Relaxed point defects in Zr7O8N4 (P1)

Each is one defect in a periodic cell, named by the atoms that it adds and removes. Nearby atoms may have rearranged, and its site needn't be the most stable one. Unless it was free, the lattice is the bulk crystal's, which may come from another functional.

One interstitial Br atom (BrN16O32Zr28, net moment 1 μB), relaxed in r2SCAN with the lattice free:
77
Lattice="7.2807 -6.3066 0.01 7.288 1.2767 -6.1563 10.4004 4.8981 6.0147" pbc="T T T"
O 15.59 -3.802 -4.62
Zr 14.209 -2.129 -4.418
O 12.188 -2.017 -4.103
O 7.063 0.383 -4.12
Zr 11.415 -0.044 -3.624
N 9.376 -0.54 -3.43
N 11.662 -4.483 -3.346
N 15.25 -0.59 -3.215
N 10.49 1.86 -3.203
Zr 8.44 1.467 -2.789
Zr 14.65 1.667 -2.79
O 14.242 -3.063 -2.513
O 13.272 3.396 -2.535
O 7.768 -2.509 -2.434
Zr 12.202 -2.997 -1.879
Zr 11.221 3.388 -1.903
O 10.195 -3.161 -1.793
N 5.165 -0.924 -1.725
N 11.582 -0.923 -1.726
N 17.658 -0.943 -1.744
Zr 5.916 -2.874 -1.569
Zr 9.421 -1.231 -1.517
Zr 21.725 -1.452 -1.402
Zr 15.419 -1.472 -1.281
N 14.276 0.448 -1.117
N 20.547 0.399 -1.051
O 9.161 2.94 -1.095
O 15.393 2.903 -1.078
N 8.023 0.383 -0.996
N 9.162 -5.775 -0.935
O 11.446 1.848 -0.262
O 12.193 -4.463 -0.165
O 17.616 1.703 -0.234
O 18.75 4.165 -0.242
O 12.438 4.284 -0.18
O 13.497 -2.014 -0.135
Zr 18.736 -0.072 -0.094
Zr 17.736 6.072 -0.123
O 6.176 -4.569 -0.006
Zr 6.144 0.015 -0.036
Zr 12.381 -0.043 -0.003
O 6.507 -1.976 0.253
O 22.517 -0.699 0.362
O 10.217 -0.307 0.413
Br 9.117 -2.795 0.517
O 3.799 -0.662 0.528
O 16.164 -0.638 0.493
Zr 9.289 1.51 0.544
Zr 21.774 1.265 0.583
Zr 15.539 1.352 0.584
Zr 3.124 1.233 0.901
O 13.567 1.454 1.279
O 7.362 1.762 1.271
O 19.824 1.516 1.359
Zr 12.163 3.07 1.502
Zr 13.246 -3.069 1.644
O 16.284 2.991 1.575
Zr 18.387 3.121 1.6
O 10.123 3.121 1.687
O 18.434 -0.612 1.929
O 12.181 -0.762 2.025
O 11.278 -3.381 2.147
O 5.849 -0.185 2.079
Zr 15.405 4.778 2.358
Zr 10.134 -1.304 2.529
Zr 16.47 -1.322 2.522
N 13.365 4.29 2.698
N 14.468 -1.875 2.816
N 9.417 0.612 2.855
N 15.681 0.608 2.9
Zr 19.984 0.067 3.173
Zr 13.655 0.214 3.33
O 12.123 1.976 3.47
Zr 10.166 1.941 4.349
N 9.463 3.931 4.343
Zr 13.343 3.517 4.689
O 14.289 1.591 5.104
